Relaxed structures from a DFT study of an adlayer of EtCp on Al/Co-terminated CoAl(110)

They can include metastable forms and reference structures, such as a clean host or a free molecule. Learned potentials proposed many of the starting structures, and made any amorphous part.

A slab (Al32C7Co32H9), relaxed in rev-vdW-DF2 with the first 32 atoms held:
80
Lattice="9.8332 0 0 -3.2777 9.2708 0 0 0 25" pbc="T T F"
Al 0 0 6
Co 2.458 0 6
Al 4.917 0 6
Co 7.375 0 6
Co -0.819 2.318 6
Al 1.639 2.318 6
Co 4.097 2.318 6
Al 6.555 2.318 6
Al -1.639 4.635 6
Co 0.819 4.635 6
Al 3.278 4.635 6
Co 5.736 4.635 6
Co -2.458 6.953 6
Al 0 6.953 6
Co 2.458 6.953 6
Al 4.917 6.953 6
Co 0.819 1.159 8.007
Al 3.278 1.159 8.007
Co 5.736 1.159 8.007
Al 8.194 1.159 8.007
Al 0 3.477 8.007
Co 2.458 3.477 8.007
Al 4.917 3.477 8.007
Co 7.375 3.477 8.007
Co -0.819 5.794 8.007
Al 1.639 5.794 8.007
Co 4.097 5.794 8.007
Al 6.555 5.794 8.007
Al -1.639 8.112 8.007
Co 0.819 8.112 8.007
Al 3.278 8.112 8.007
Co 5.736 8.112 8.007
Co 7.362 0.007 10.001
Al 1.631 2.324 10.014
Co 4.106 2.305 10.033
Al 6.555 2.315 10.039
Co 9.012 2.318 9.988
Al -1.638 4.636 10.004
Co 0.814 4.642 9.98
Al 3.284 4.642 9.992
Co 5.747 4.633 9.984
Co -2.455 6.945 9.982
Al 4.923 6.946 10.005
Al 0.002 6.954 10.039
Co 2.445 6.963 10.001
Co -0.804 9.269 10.038
Al 6.554 9.267 10.005
Al 4.914 0.001 10.074
Co 0.764 1.165 11.941
Co 2.453 3.544 11.903
Co 7.399 3.51 11.94
Co -0.847 5.765 11.942
Co 4.094 5.782 11.925
Co 5.739 8.104 11.923
Co 5.741 1.146 12.091
Al 3.199 1.227 12.11
Al 8.185 1.163 12.074
Al 0.004 3.49 12.108
Al 4.929 3.496 12.076
Al 1.63 5.798 12.088
Al -1.656 8.091 12.06
Co 0.829 8.109 12.093
Al 3.316 8.079 12.059
Al 6.538 5.8 12.155
C 5.861 0.243 13.971
C 4.98 1.387 14.025
C 1.723 8.287 13.973
C 0.347 8.723 14.039
C 3.565 0.935 14.164
H 0.785 1.391 14.187
H 6.829 0.236 14.48
H 5.291 2.314 14.515
H 2.064 7.377 14.473
H -0.414 8.103 14.52
H 2.769 2.686 15.094
C 1.229 1.174 15.187
C 2.692 1.591 15.213
H 1.092 0.098 15.37
H 0.64 1.728 15.933
H 3.111 1.353 16.213

A slab (Al32C7Co32H9), relaxed in rev-vdW-DF2 with the first 32 atoms held:
80
Lattice="9.8332 0 0 -3.2777 9.2708 0 0 0 25" pbc="T T F"
Al 0 0 6
Co 2.458 0 6
Al 4.917 0 6
Co 7.375 0 6
Co -0.819 2.318 6
Al 1.639 2.318 6
Co 4.097 2.318 6
Al 6.555 2.318 6
Al -1.639 4.635 6
Co 0.819 4.635 6
Al 3.278 4.635 6
Co 5.736 4.635 6
Co -2.458 6.953 6
Al 0 6.953 6
Co 2.458 6.953 6
Al 4.917 6.953 6
Co 0.819 1.159 8.007
Al 3.278 1.159 8.007
Co 5.736 1.159 8.007
Al 8.194 1.159 8.007
Al 0 3.477 8.007
Co 2.458 3.477 8.007
Al 4.917 3.477 8.007
Co 7.375 3.477 8.007
Co -0.819 5.794 8.007
Al 1.639 5.794 8.007
Co 4.097 5.794 8.007
Al 6.555 5.794 8.007
Al -1.639 8.112 8.007
Co 0.819 8.112 8.007
Al 3.278 8.112 8.007
Co 5.736 8.112 8.007
Co 7.37 0.002 9.987
Al 9.827 0.007 10.011
Al 1.641 2.317 9.995
Co 4.105 2.313 9.989
Al 6.557 2.317 10.012
Co 9.009 2.324 9.989
Co 0.806 4.646 10.006
Al 3.288 4.627 10.013
Co 5.744 4.63 9.989
Al 4.914 6.948 9.992
Co -2.443 6.951 10.016
Co 2.444 6.959 9.998
Co -0.813 9.258 10.008
Al 1.639 9.27 10.043
Al -1.632 4.641 10.055
Al -0.002 6.952 10.065
Co 0.835 1.189 11.918
Co 5.764 1.181 11.948
Co 2.452 3.439 11.926
Co 4.122 5.806 11.926
Co 5.715 8.085 11.907
Co 7.362 3.44 11.951
Al 8.219 1.139 12.128
Al 3.298 1.157 12.094
Al -0.003 3.463 12.102
Al 4.902 3.484 12.142
Al 1.702 5.736 12.051
Co -0.789 5.824 12.123
Al 6.568 5.773 12.077
Co 0.823 8.094 12.064
Al 3.285 8.113 12.095
Al -1.695 8.174 12.13
C 0.374 6.506 13.889
C 0.489 7.967 14.086
H 1.199 5.869 14.248
C -1.003 6.112 14.186
H 6.041 7.104 14.373
H -1.249 5.134 14.605
C -0.821 8.391 14.581
H 1.385 8.386 14.553
C -1.688 7.316 14.677
H 2.222 0.142 14.879
H 9.647 0.2 15.141
C 6.749 7.329 15.206
H 6.634 6.481 15.905
C 6.325 8.639 15.862
H 5.289 8.57 16.225
H -2.861 8.89 16.716

A slab (Al32C7Co32H9), relaxed in rev-vdW-DF2 with the first 32 atoms held:
80
Lattice="9.8332 0 0 -3.2777 9.2708 0 0 0 25" pbc="T T F"
Al 0 0 6
Co 2.458 0 6
Al 4.917 0 6
Co 7.375 0 6
Co -0.819 2.318 6
Al 1.639 2.318 6
Co 4.097 2.318 6
Al 6.555 2.318 6
Al -1.639 4.635 6
Co 0.819 4.635 6
Al 3.278 4.635 6
Co 5.736 4.635 6
Co -2.458 6.953 6
Al 0 6.953 6
Co 2.458 6.953 6
Al 4.917 6.953 6
Co 0.819 1.159 8.007
Al 3.278 1.159 8.007
Co 5.736 1.159 8.007
Al 8.194 1.159 8.007
Al 0 3.477 8.007
Co 2.458 3.477 8.007
Al 4.917 3.477 8.007
Co 7.375 3.477 8.007
Co -0.819 5.794 8.007
Al 1.639 5.794 8.007
Co 4.097 5.794 8.007
Al 6.555 5.794 8.007
Al -1.639 8.112 8.007
Co 0.819 8.112 8.007
Al 3.278 8.112 8.007
Co 5.736 8.112 8.007
Al 4.918 0.001 10.041
Co 7.364 0.009 10.002
Al 1.636 2.311 9.992
Co 4.114 2.314 10.036
Co 9.001 2.325 10.002
Co 0.812 4.639 9.982
Al 3.269 4.641 10.011
Co 5.745 4.621 10.036
Al 8.194 4.633 10.041
Co -2.449 6.951 9.985
Al 0.001 6.953 10.004
Co 2.452 6.959 9.982
Al 4.922 6.958 9.992
Al -3.27 9.265 10.009
Co -0.815 9.262 9.985
Al 6.553 2.319 10.078
Co 0.831 1.169 11.924
Co 2.398 3.463 11.905
Co -0.796 5.831 11.942
Co 4.09 5.855 11.905
Co 0.792 8.077 11.942
Co 5.73 8.097 11.924
Al 3.265 1.143 12.079
Al 8.237 1.129 12.061
Co 5.748 1.155 12.095
Al -0.005 3.486 12.087
Al 4.826 3.541 12.126
Co 7.383 3.467 12.095
Al 1.647 5.788 12.123
Al 6.566 5.812 12.079
Al -1.658 8.125 12.149
Al 3.267 8.113 12.087
C 6.65 1.334 13.977
C 5.277 1.778 14.05
C 7.515 2.557 13.977
C 6.638 3.703 14.05
C 5.227 3.257 14.179
H 6.987 0.421 14.475
H 4.508 1.165 14.528
H 8.488 2.543 14.475
H 6.959 4.633 14.528
H 3.28 3.556 15.034
H 4.296 4.993 15.034
C 4.314 3.903 15.204
C 4.745 3.599 16.645
H 4.738 2.516 16.843
H 5.763 3.968 16.843
H 4.067 4.078 17.366

A slab (Al32C7Co32H9), relaxed in rev-vdW-DF2 with the first 32 atoms held:
80
Lattice="9.8332 0 0 -3.2777 9.2708 0 0 0 25" pbc="T T F"
Al 0 0 6
Co 2.458 0 6
Al 4.917 0 6
Co 7.375 0 6
Co -0.819 2.318 6
Al 1.639 2.318 6
Co 4.097 2.318 6
Al 6.555 2.318 6
Al -1.639 4.635 6
Co 0.819 4.635 6
Al 3.278 4.635 6
Co 5.736 4.635 6
Co -2.458 6.953 6
Al 0 6.953 6
Co 2.458 6.953 6
Al 4.917 6.953 6
Co 0.819 1.159 8.007
Al 3.278 1.159 8.007
Co 5.736 1.159 8.007
Al 8.194 1.159 8.007
Al 0 3.477 8.007
Co 2.458 3.477 8.007
Al 4.917 3.477 8.007
Co 7.375 3.477 8.007
Co -0.819 5.794 8.007
Al 1.639 5.794 8.007
Co 4.097 5.794 8.007
Al 6.555 5.794 8.007
Al -1.639 8.112 8.007
Co 0.819 8.112 8.007
Al 3.278 8.112 8.007
Co 5.736 8.112 8.007
Al 0.002 0 9.995
Al 4.918 -0.001 10.012
Co 7.37 0.007 9.989
Al 1.649 2.309 10.013
Co 4.105 2.312 9.989
Co 9 2.328 10.007
Co 0.805 4.642 9.998
Al 3.275 4.631 9.992
Co 5.751 4.634 10.015
Co -2.452 6.941 10.008
Al 0 6.952 10.043
Co 2.453 6.955 9.987
Al 4.911 6.961 10.011
Co -0.811 9.267 9.989
Al 6.562 2.324 10.055
Al 8.192 4.634 10.065
Co 0.813 1.122 11.927
Co 2.484 3.489 11.925
Co 4.076 5.767 11.906
Co 0.848 8.134 11.948
Co 5.751 8.142 11.918
Co 5.723 1.123 11.951
Al 8.191 1.146 12.103
Al 3.263 1.166 12.142
Al 0.065 3.42 12.051
Al 4.93 3.455 12.077
Co 7.405 3.507 12.123
Co -0.816 5.777 12.064
Al 1.647 5.796 12.095
Al 6.498 5.856 12.13
Al -1.619 8.11 12.094
Al 3.302 8.092 12.127
C -1.257 4.202 13.886
C -1.152 5.663 14.087
H -0.427 3.57 14.246
C 7.202 3.797 14.184
H 4.406 4.76 14.378
H 6.965 2.818 14.605
H -0.259 6.089 14.553
C 7.367 6.077 14.582
C 6.509 4.995 14.677
H 7.124 7.097 14.881
H 4.71 7.133 15.133
C 5.114 4.997 15.208
H 5.009 4.151 15.912
C 4.676 6.305 15.859
H 3.642 6.227 16.223
H 5.322 6.568 16.71

A slab (Al32C7Co32H9), relaxed in rev-vdW-DF2 with the first 32 atoms held:
80
Lattice="9.8332 0 0 -3.2777 9.2708 0 0 0 25" pbc="T T F"
Al 0 0 6
Co 2.458 0 6
Al 4.917 0 6
Co 7.375 0 6
Co -0.819 2.318 6
Al 1.639 2.318 6
Co 4.097 2.318 6
Al 6.555 2.318 6
Al -1.639 4.635 6
Co 0.819 4.635 6
Al 3.278 4.635 6
Co 5.736 4.635 6
Co -2.458 6.953 6
Al 0 6.953 6
Co 2.458 6.953 6
Al 4.917 6.953 6
Co 0.819 1.159 8.007
Al 3.278 1.159 8.007
Co 5.736 1.159 8.007
Al 8.194 1.159 8.007
Al 0 3.477 8.007
Co 2.458 3.477 8.007
Al 4.917 3.477 8.007
Co 7.375 3.477 8.007
Co -0.819 5.794 8.007
Al 1.639 5.794 8.007
Co 4.097 5.794 8.007
Al 6.555 5.794 8.007
Al -1.639 8.112 8.007
Co 0.819 8.112 8.007
Al 3.278 8.112 8.007
Co 5.736 8.112 8.007
Co 7.367 0.004 9.98
Al 9.825 0.006 10.009
Al 1.646 2.321 9.993
Co 4.107 2.313 9.983
Al 6.557 2.318 10.012
Co 9.005 2.326 9.985
Al -1.633 4.64 10.042
Co 0.812 4.645 9.998
Al 3.287 4.629 10.004
Co 5.745 4.625 9.987
Al 4.913 6.947 9.993
Co -2.44 6.952 10.036
Co 2.446 6.959 10
Co -0.812 9.253 10.04
Al 1.637 9.266 10.036
Al -0.004 6.95 10.086
Co 0.809 1.216 11.905
Co 5.751 1.18 11.94
Co 2.459 3.466 11.923
Co 4.106 5.796 11.921
Co 5.677 8.104 11.906
Co 7.363 3.459 11.964
Al 8.199 1.15 12.103
Al 3.281 1.176 12.078
Al 0.01 3.478 12.072
Al 4.897 3.483 12.126
Co -0.816 5.775 12.123
Al 1.679 5.764 12.059
Al 6.534 5.794 12.059
Co 0.831 8.103 12.093
Al 3.276 8.112 12.083
Al -1.734 8.176 12.138
C 0.12 5.968 13.994
C 0.976 7.198 13.973
H 7.421 3.658 14.098
C -1.262 6.371 14.134
C 0.094 8.336 14.053
C -1.303 7.859 14.164
H 0.494 5.061 14.479
H 1.954 7.193 14.463
H 0.405 9.269 14.529
H 6.547 5.946 14.752
H -1.997 8.36 14.846
C 7.578 5.64 15.019
C 7.668 4.123 15.081
H -1.161 3.771 15.361
H 6.946 3.718 15.806
H -2.1 6.041 16.041

A slab (Al32C14Co32H18), relaxed in rev-vdW-DF2 with the first 32 atoms held:
96
Lattice="9.8332 0 0 -3.2777 9.2708 0 0 0 25" pbc="T T F"
Al 0 0 6
Co 2.458 0 6
Al 4.917 0 6
Co 7.375 0 6
Co -0.819 2.318 6
Al 1.639 2.318 6
Co 4.097 2.318 6
Al 6.555 2.318 6
Al -1.639 4.635 6
Co 0.819 4.635 6
Al 3.278 4.635 6
Co 5.736 4.635 6
Co -2.458 6.953 6
Al 0 6.953 6
Co 2.458 6.953 6
Al 4.917 6.953 6
Co 0.819 1.159 8.007
Al 3.278 1.159 8.007
Co 5.736 1.159 8.007
Al 8.194 1.159 8.007
Al 0 3.477 8.007
Co 2.458 3.477 8.007
Al 4.917 3.477 8.007
Co 7.375 3.477 8.007
Co -0.819 5.794 8.007
Al 1.639 5.794 8.007
Co 4.097 5.794 8.007
Al 6.555 5.794 8.007
Al -1.639 8.112 8.007
Co 0.819 8.112 8.007
Al 3.278 8.112 8.007
Co 5.736 8.112 8.007
Co 7.354 0.012 9.994
Al 1.643 2.315 10.001
Co 4.116 2.302 10.024
Co 8.997 2.328 9.994
Co 0.802 4.649 9.979
Al 3.285 4.641 9.974
Co 5.763 4.628 9.999
Co -2.446 6.93 9.993
Co 2.442 6.968 9.991
Al 4.919 6.952 9.996
Co -0.8 9.262 10.028
Al 6.553 9.263 9.988
Al 4.914 0.001 10.067
Al 6.561 2.32 10.074
Al 8.193 4.632 10.052
Al 0.002 6.951 10.058
Co 0.766 1.133 11.912
Co 2.477 3.547 11.883
Co 4.094 5.768 11.897
Co 5.747 8.115 11.906
Al 0.07 3.438 12.005
Al -1.647 8.093 12.042
Co 5.73 1.118 12.097
Al 8.191 1.136 12.054
Al 3.191 1.229 12.103
Al 4.939 3.482 12.051
Co 7.427 3.516 12.129
Co -0.82 5.758 12.066
Al 1.661 5.797 12.054
Al 6.502 5.843 12.131
Co 0.839 8.116 12.091
Al 3.329 8.068 12.055
C -1.139 4.206 13.871
C 5.815 0.238 13.981
C 4.93 1.384 14.006
C 1.673 8.287 13.985
C 0.298 8.733 14.026
C -1.047 5.656 14.098
C 3.517 0.94 14.153
H -0.293 3.577 14.197
C 7.335 3.775 14.197
H 0.734 1.321 14.26
H 6.779 0.233 14.501
H 5.221 2.319 14.487
H 4.541 4.662 14.501
H -0.132 6.075 14.529
H 2.011 7.375 14.488
H -0.483 8.126 14.489
H 7.154 2.783 14.618
C 6.646 4.952 14.745
C 7.489 6.043 14.652
H 7.229 7.056 14.96
H 2.723 2.7 15.064
H 4.806 7.057 15.142
C 2.669 1.608 15.216
C 1.211 1.171 15.256
C 5.26 4.94 15.306
H 1.099 0.104 15.502
C 4.805 6.266 15.91
H 0.639 1.748 16
H 5.19 4.13 16.056
H 3.127 1.406 16.209
H 3.783 6.181 16.306
H 5.463 6.584 16.733

A slab (Al32C14Co32H18), relaxed in rev-vdW-DF2 with the first 32 atoms held:
96
Lattice="9.8332 0 0 -3.2777 9.2708 0 0 0 25" pbc="T T F"
Al 0 0 6
Co 2.458 0 6
Al 4.917 0 6
Co 7.375 0 6
Co -0.819 2.318 6
Al 1.639 2.318 6
Co 4.097 2.318 6
Al 6.555 2.318 6
Al -1.639 4.635 6
Co 0.819 4.635 6
Al 3.278 4.635 6
Co 5.736 4.635 6
Co -2.458 6.953 6
Al 0 6.953 6
Co 2.458 6.953 6
Al 4.917 6.953 6
Co 0.819 1.159 8.007
Al 3.278 1.159 8.007
Co 5.736 1.159 8.007
Al 8.194 1.159 8.007
Al 0 3.477 8.007
Co 2.458 3.477 8.007
Al 4.917 3.477 8.007
Co 7.375 3.477 8.007
Co -0.819 5.794 8.007
Al 1.639 5.794 8.007
Co 4.097 5.794 8.007
Al 6.555 5.794 8.007
Al -1.639 8.112 8.007
Co 0.819 8.112 8.007
Al 3.278 8.112 8.007
Co 5.736 8.112 8.007
Co 2.445 0.024 9.993
Al 4.914 0.001 9.996
Co -0.802 2.305 9.979
Co 4.07 2.325 9.999
Al 6.548 2.312 9.974
Co 0.836 4.625 9.994
Al 8.19 4.638 10.001
Co 5.717 4.651 10.024
Co 2.479 6.942 9.994
Al 0.002 6.962 9.988
Co 7.355 6.962 10.028
Co 4.113 9.257 9.991
Al 9.831 0.002 10.058
Al 1.64 2.322 10.052
Al 3.271 4.633 10.074
Al 4.919 6.952 10.067
Co 5.739 1.185 11.897
Co 7.356 3.407 11.882
Co -0.766 5.821 11.911
Co 0.808 8.109 11.906
Al -0.071 3.516 12.005
Al -1.631 8.131 12.041
Al 3.33 1.111 12.131
Co 0.82 1.195 12.066
Al 8.172 1.156 12.054
Co 2.406 3.438 12.129
Al 4.894 3.471 12.051
Al 6.641 5.724 12.102
Al 1.642 5.817 12.054
Co 4.102 5.835 12.097
Co 5.715 8.108 12.092
Al 3.226 8.156 12.055
C 1.137 2.747 13.872
C 4.9 5.571 14.006
C 4.015 6.716 13.981
C 6.255 7.493 14.026
C 4.879 7.938 13.985
C 1.046 1.296 14.098
C 2.495 3.179 14.199
H 0.29 3.375 14.198
C 6.313 6.015 14.151
H -0.736 5.633 14.264
H 0.132 0.875 14.528
H 5.288 2.298 14.501
H 4.609 4.637 14.488
H 3.051 6.721 14.501
H -2.798 8.098 14.49
H 4.541 8.851 14.487
H 2.676 4.171 14.618
C 2.344 0.911 14.651
C 3.186 2.003 14.746
H -0.673 9.168 14.957
H 7.104 4.254 15.064
H 1.753 9.172 15.134
C 7.159 5.347 15.216
C 4.572 2.016 15.307
C -1.215 5.782 15.258
H -1.103 6.849 15.507
C 5.03 0.689 15.905
H -0.646 5.204 16.004
H 4.641 2.824 16.06
H 6.699 5.548 16.208
H 6.053 0.776 16.301
H 4.373 0.367 16.728

A slab (Al32C14Co32H18), relaxed in rev-vdW-DF2 with the first 32 atoms held:
96
Lattice="9.8332 0 0 -3.2777 9.2708 0 0 0 25" pbc="T T F"
Al 0 0 6
Co 2.458 0 6
Al 4.917 0 6
Co 7.375 0 6
Co -0.819 2.318 6
Al 1.639 2.318 6
Co 4.097 2.318 6
Al 6.555 2.318 6
Al -1.639 4.635 6
Co 0.819 4.635 6
Al 3.278 4.635 6
Co 5.736 4.635 6
Co -2.458 6.953 6
Al 0 6.953 6
Co 2.458 6.953 6
Al 4.917 6.953 6
Co 0.819 1.159 8.007
Al 3.278 1.159 8.007
Co 5.736 1.159 8.007
Al 8.194 1.159 8.007
Al 0 3.477 8.007
Co 2.458 3.477 8.007
Al 4.917 3.477 8.007
Co 7.375 3.477 8.007
Co -0.819 5.794 8.007
Al 1.639 5.794 8.007
Co 4.097 5.794 8.007
Al 6.555 5.794 8.007
Al -1.639 8.112 8.007
Co 0.819 8.112 8.007
Al 3.278 8.112 8.007
Co 5.736 8.112 8.007
Co 2.438 0.013 9.989
Co -0.806 2.296 10.025
Co 4.081 2.331 9.984
Al 6.556 2.316 9.994
Co 0.846 4.629 10.02
Co 5.715 4.649 9.989
Al 8.194 4.631 9.976
Co 2.472 6.931 10.025
Al 0.001 6.951 9.994
Co 7.359 6.966 9.984
Al 1.638 9.266 9.977
Co 4.124 9.265 10.02
Al -0.001 0.005 10.066
Al 1.644 2.325 10.057
Al 3.277 4.64 10.066
Al 4.922 6.96 10.057
Co 5.691 1.133 11.884
Co 7.366 3.517 11.9
Co -0.864 5.769 11.883
Co 0.809 8.152 11.9
Al 3.273 1.143 12.042
Al 4.956 3.44 12.025
Al -0.006 3.49 12.041
Al 6.551 5.777 12.042
Al -1.6 8.076 12.025
Al 3.272 8.125 12.04
Co 0.805 1.179 12.086
Al 8.102 1.209 12.132
Co 2.533 3.481 12.107
Al 1.546 5.844 12.131
Co 4.083 5.814 12.087
Co 5.811 8.115 12.107
C 3.587 3.76 13.948
C -2.962 8.396 13.947
C 1.022 0.442 13.981
C -0.008 1.452 14.037
C 2.164 4.026 14.037
C 4.298 5.075 13.982
C 3.27 6.089 14.036
C 5.448 8.657 14.039
C 8.49 0.842 14.187
C 1.933 5.483 14.185
H 4.025 2.884 14.439
H 7.073 3.265 14.377
H -2.52 7.52 14.436
H 0.513 7.902 14.373
H 1.988 0.548 14.485
H 0.147 2.435 14.477
H 5.263 5.178 14.486
H 3.427 7.071 14.477
H 1.532 3.339 14.597
H 4.819 7.968 14.601
H 6.53 0.858 15.044
H -0.025 5.501 15.049
C 7.514 1.319 15.246
C 0.96 5.962 15.247
C 7.356 2.831 15.359
C 0.802 7.473 15.356
H 8.289 3.325 15.675
H 1.736 7.968 15.666
H 6.575 3.093 16.09
H 0.025 7.737 16.09
H 7.848 0.921 16.229
H 1.297 5.566 16.229

A slab (Al32C14Co32H18), relaxed in rev-vdW-DF2 with the first 32 atoms held:
96
Lattice="9.8332 0 0 -3.2777 9.2708 0 0 0 25" pbc="T T F"
Al 0 0 6
Co 2.458 0 6
Al 4.917 0 6
Co 7.375 0 6
Co -0.819 2.318 6
Al 1.639 2.318 6
Co 4.097 2.318 6
Al 6.555 2.318 6
Al -1.639 4.635 6
Co 0.819 4.635 6
Al 3.278 4.635 6
Co 5.736 4.635 6
Co -2.458 6.953 6
Al 0 6.953 6
Co 2.458 6.953 6
Al 4.917 6.953 6
Co 0.819 1.159 8.007
Al 3.278 1.159 8.007
Co 5.736 1.159 8.007
Al 8.194 1.159 8.007
Al 0 3.477 8.007
Co 2.458 3.477 8.007
Al 4.917 3.477 8.007
Co 7.375 3.477 8.007
Co -0.819 5.794 8.007
Al 1.639 5.794 8.007
Co 4.097 5.794 8.007
Al 6.555 5.794 8.007
Al -1.639 8.112 8.007
Co 0.819 8.112 8.007
Al 3.278 8.112 8.007
Co 5.736 8.112 8.007
Al 0.006 0.004 9.974
Co 7.356 0.011 9.981
Al 1.643 2.318 10.001
Co 4.111 2.295 9.997
Co 8.999 2.332 9.992
Co 0.8 4.648 9.995
Al 3.273 4.626 9.977
Co 5.757 4.625 10.025
Co -2.44 6.937 10.026
Co 2.438 6.966 9.991
Al 4.919 6.95 9.999
Co -0.794 9.265 10.001
Al 6.557 2.315 10.06
Al 8.193 4.637 10.069
Al 0.006 6.956 10.076
Al 1.637 9.267 10.053
Co 0.813 1.13 11.897
Co 2.48 3.497 11.908
Co 4.037 5.751 11.885
Co 5.754 8.179 11.884
Al 3.349 8.056 12.016
Co 5.735 1.118 12.068
Al 3.222 1.215 12.132
Al 8.213 1.159 12.053
Al 0.057 3.434 12.055
Al 4.915 3.461 12.057
Co 7.399 3.477 12.089
Co -0.824 5.755 12.102
Al 1.638 5.779 12.069
Al 6.46 5.861 12.107
Al -1.618 8.115 12.053
Co 0.867 8.155 12.128
C 2.134 8.849 13.871
C 8.232 3.651 13.987
C 6.856 4.098 14.022
C -0.738 4.874 13.991
C -1.623 6.017 14.029
C 5.501 1.028 14.101
C 6.8 5.574 14.151
H 2.98 8.218 14.199
C 0.776 8.417 14.194
H 1.259 0.014 14.498
H 6.416 1.45 14.529
H 8.567 2.737 14.488
H 6.07 3.5 14.487
H 0.23 4.864 14.502
H -1.329 6.956 14.5
H 0.597 7.425 14.617
C 3.361 0.32 14.743
C 4.203 1.413 14.654
H 3.943 2.426 14.964
H 4.856 5.863 15.012
H 5.866 7.306 15.01
H 1.506 2.414 15.136
C 5.889 6.215 15.181
C 1.975 0.301 15.303
C 1.509 1.624 15.905
H -1.367 8.762 16.056
H 0.485 1.53 16.297
C 6.323 5.913 16.622
H 2.162 1.946 16.73
H 6.319 4.83 16.82
H 7.343 6.281 16.816
H 5.648 6.391 17.348

A slab (Al32C21Co32H27), relaxed in rev-vdW-DF2 with the first 32 atoms held:
112
Lattice="9.8332 0 0 -3.2777 9.2708 0 0 0 25" pbc="T T F"
Al 0 0 6
Co 2.458 0 6
Al 4.917 0 6
Co 7.375 0 6
Co -0.819 2.318 6
Al 1.639 2.318 6
Co 4.097 2.318 6
Al 6.555 2.318 6
Al -1.639 4.635 6
Co 0.819 4.635 6
Al 3.278 4.635 6
Co 5.736 4.635 6
Co -2.458 6.953 6
Al 0 6.953 6
Co 2.458 6.953 6
Al 4.917 6.953 6
Co 0.819 1.159 8.007
Al 3.278 1.159 8.007
Co 5.736 1.159 8.007
Al 8.194 1.159 8.007
Al 0 3.477 8.007
Co 2.458 3.477 8.007
Al 4.917 3.477 8.007
Co 7.375 3.477 8.007
Co -0.819 5.794 8.007
Al 1.639 5.794 8.007
Co 4.097 5.794 8.007
Al 6.555 5.794 8.007
Al -1.639 8.112 8.007
Co 0.819 8.112 8.007
Al 3.278 8.112 8.007
Co 5.736 8.112 8.007
Al 0.012 0.004 10.03
Co 7.363 0.017 9.975
Al 1.644 2.325 10.024
Co 4.098 2.314 10.011
Al 6.55 2.313 10.031
Co 9.004 2.319 9.99
Co 0.816 4.641 9.991
Al 3.272 4.629 10.026
Co 5.743 4.617 9.983
Al 8.179 4.633 10.031
Al 4.918 6.948 9.966
Co -2.436 6.953 10.024
Co 2.446 6.956 9.988
Co -0.816 9.266 10.049
Al 0.005 6.963 10.051
Al 1.651 9.263 10.055
Co 4.143 5.834 11.898
Co 5.665 8.051 11.888
Al 3.344 1.118 12.007
Al 8.261 1.101 11.988
Co 0.82 1.292 12.046
Al -0.052 3.524 11.981
Al 4.866 3.532 12.046
Co -0.811 5.796 12.011
Al 1.69 5.758 12.037
Al 3.287 8.116 12.031
Co 5.771 1.206 12.092
Co 7.323 3.431 12.059
Co 2.405 3.453 12.068
Al 6.559 5.777 12.063
Co 0.858 8.05 12.1
Al -1.746 8.163 12.129
C 2.093 1.878 13.687
C 7.167 1.964 13.749
C 0.027 5.856 13.878
C -1.311 6.38 13.943
H 2.932 1.237 14.026
H 8.075 1.4 14.04
C 0.99 7.008 13.971
C 0.172 8.204 14.03
C 7.143 3.391 14.115
C -1.265 7.841 14.121
C 0.781 1.413 14.21
C 5.889 1.373 14.172
C 2.248 3.266 14.204
H 0.538 0.366 14.322
H 0.282 4.899 14.331
H 3.229 3.698 14.38
H 8.065 3.876 14.443
H 7.703 5.821 14.392
H 5.851 0.34 14.522
H 0.553 9.059 14.591
H 2.731 5.927 14.683
H 2.957 7.655 14.652
C 5.213 2.408 14.929
C 5.916 3.593 14.893
H 5.526 5.707 14.895
C 2.208 6.877 14.883
H -1.858 8.259 14.94
C 0.381 2.334 15.244
C 1.246 3.416 15.226
H 4.287 2.26 15.483
C 5.539 4.856 15.607
H 5.37 9.264 15.764
H 1.253 4.207 15.977
H 4.504 4.762 15.979
H 8.221 2.463 16.099
C -0.621 2.038 16.331
C 1.819 6.975 16.365
H 7.513 5.275 16.479
C 9.039 0.545 16.635
H 1.01 6.271 16.617
H 1.461 7.986 16.612
C 6.462 5.184 16.792
H 0.162 0.08 16.922
H 2.682 6.752 17.011
H -0.288 2.562 17.244
H 6.17 6.136 17.262
H 8.326 0.401 17.46
H 6.41 4.391 17.554
